Relaxed surfaces of MoN (Pnma)

Miller indices refer to the conventional cell with roughly a = 5.6 Å, b = 2.9 Å, c = 5.0 Å. A slab's termination, or an adsorbate's site, needn't be the most stable one. Unless it was free, the lattice is the bulk crystal's, which may come from another functional.

A (101) slab (12 Mo and 12 N atoms), relaxed in r2SCAN:
24
Lattice="2.8544 0 0 0 7.5317 0 0 0 24.4239" pbc="T T F"
N 2.141 5.755 7.239
Mo 2.141 0.432 7.706
Mo 0.714 4.332 7.686
N 2.141 2.571 7.766
Mo 0.714 1.981 9.221
N 0.714 7.381 9.155
Mo 2.141 5.696 9.322
N 0.714 4.151 9.769
N 2.141 1.67 10.897
Mo 0.714 0.1 11.369
Mo 2.141 3.828 11.395
N 2.141 5.977 11.538
N 0.714 3.204 12.886
Mo 0.714 5.353 13.029
Mo 2.141 1.549 13.055
N 0.714 7.511 13.527
N 2.141 5.03 14.655
Mo 0.714 3.485 15.102
Mo 2.141 7.2 15.203
N 2.141 1.8 15.269
Mo 0.714 1.217 16.718
Mo 2.141 4.849 16.738
N 0.714 6.61 16.658
N 0.714 3.426 17.185

A (101) slab with CO added as an adsorbate (1 C, 36 Mo, 36 N and 1 O atoms), relaxed in r2SCAN with the first 36 atoms held:
74
Lattice="2.8544 7.5317 0 -8.5633 0 0 0 0 24.4239" pbc="T T F"
N -3.568 5.755 5.989
N -0.714 5.755 5.989
N 2.141 5.755 5.989
Mo -4.995 4.332 6.436
Mo -2.141 4.332 6.436
Mo 0.714 4.332 6.436
Mo -6.422 0.432 6.456
Mo -3.568 0.432 6.456
Mo -0.714 0.432 6.456
N -6.422 2.571 6.516
N -3.568 2.571 6.516
N -0.714 2.571 6.516
N -4.995 7.381 7.905
N -2.141 7.381 7.905
N 0.714 7.381 7.905
Mo -4.995 1.981 7.971
Mo -2.141 1.981 7.971
Mo 0.714 1.981 7.971
Mo -3.568 5.696 8.072
Mo -0.714 5.696 8.072
Mo 2.141 5.696 8.072
N -4.995 4.151 8.519
N -2.141 4.151 8.519
N 0.714 4.151 8.519
N -6.422 1.67 9.647
N -3.568 1.67 9.647
N -0.714 1.67 9.647
Mo -7.85 0.1 10.119
Mo -4.995 0.1 10.119
Mo -2.141 0.1 10.119
Mo -6.422 3.828 10.145
Mo -3.568 3.828 10.145
Mo -0.714 3.828 10.145
N -3.568 5.977 10.288
N -0.714 5.977 10.288
N 2.141 5.977 10.288
N -4.996 3.202 11.633
N -2.143 3.2 11.627
N 0.714 3.203 11.628
Mo -3.575 1.544 11.812
Mo -6.423 1.555 11.809
Mo -0.712 1.574 11.803
Mo -4.995 5.352 11.784
Mo -2.152 5.352 11.783
Mo 0.727 5.356 11.789
N -4.99 7.519 12.263
N -2.142 7.511 12.291
N 0.717 7.523 12.283
N -6.416 5.017 13.4
N -3.569 5.013 13.409
N -0.712 5.042 13.388
Mo -2.112 3.464 13.844
Mo 0.69 3.462 13.843
Mo -4.999 3.453 13.851
Mo -3.597 7.205 13.948
Mo 2.156 7.199 13.907
N -6.427 1.791 14.045
N -3.585 1.807 14.021
Mo -0.701 7.224 13.987
N -0.701 1.789 14.067
N 0.726 6.579 15.339
N -4.996 6.597 15.436
N -2.15 6.608 15.395
Mo -7.841 1.191 15.544
Mo -5.006 1.206 15.507
Mo -2.105 1.236 15.548
Mo -0.717 4.849 15.473
Mo -6.372 4.871 15.473
Mo -3.619 4.863 15.482
N -4.995 3.4 15.927
N -2.147 3.487 15.926
N 0.717 3.491 15.923
C -0.896 1.045 17.124
O 0.089 0.986 17.801

A (101) slab with CO added as an adsorbate (1 C, 36 Mo, 36 N and 1 O atoms), relaxed in r2SCAN with the first 36 atoms held:
74
Lattice="2.8544 7.5317 0 -8.5633 0 0 0 0 24.4239" pbc="T T F"
N -3.568 5.755 5.989
N -0.714 5.755 5.989
N 2.141 5.755 5.989
Mo -4.995 4.332 6.436
Mo -2.141 4.332 6.436
Mo 0.714 4.332 6.436
Mo -6.422 0.432 6.456
Mo -3.568 0.432 6.456
Mo -0.714 0.432 6.456
N -6.422 2.571 6.516
N -3.568 2.571 6.516
N -0.714 2.571 6.516
N -4.995 7.381 7.905
N -2.141 7.381 7.905
N 0.714 7.381 7.905
Mo -4.995 1.981 7.971
Mo -2.141 1.981 7.971
Mo 0.714 1.981 7.971
Mo -3.568 5.696 8.072
Mo -0.714 5.696 8.072
Mo 2.141 5.696 8.072
N -4.995 4.151 8.519
N -2.141 4.151 8.519
N 0.714 4.151 8.519
N -6.422 1.67 9.647
N -3.568 1.67 9.647
N -0.714 1.67 9.647
Mo -7.85 0.1 10.119
Mo -4.995 0.1 10.119
Mo -2.141 0.1 10.119
Mo -6.422 3.828 10.145
Mo -3.568 3.828 10.145
Mo -0.714 3.828 10.145
N -3.568 5.977 10.288
N -0.714 5.977 10.288
N 2.141 5.977 10.288
N -4.992 3.204 11.631
N -2.144 3.197 11.628
N 0.715 3.2 11.625
Mo -6.415 1.552 11.814
Mo -3.575 1.552 11.808
Mo -0.706 1.565 11.803
Mo -4.99 5.353 11.785
Mo -2.149 5.35 11.783
Mo 0.714 5.353 11.789
N -4.991 7.521 12.281
N -2.144 7.506 12.288
N 0.713 7.52 12.268
N -6.429 5.009 13.393
N -3.566 5.03 13.405
N -0.71 5.021 13.395
Mo 0.708 3.448 13.838
Mo -5.001 3.458 13.847
Mo -2.127 3.461 13.852
Mo -0.688 7.206 13.95
Mo 2.127 7.193 13.909
N -6.399 1.797 14.028
N -3.573 1.789 14.045
Mo -3.575 7.221 13.979
N -0.714 1.784 14.061
N -5.002 6.577 15.361
N -2.127 6.608 15.418
N 0.72 6.584 15.387
Mo -4.981 1.201 15.515
Mo -2.146 1.201 15.537
Mo -6.396 4.86 15.469
Mo -3.568 4.854 15.481
Mo -0.729 4.869 15.475
Mo -7.885 1.23 15.551
N -4.988 3.432 15.93
N -2.144 3.446 15.923
N 0.716 3.488 15.921
C -0.536 1.036 17.121
O -1.519 0.971 17.8
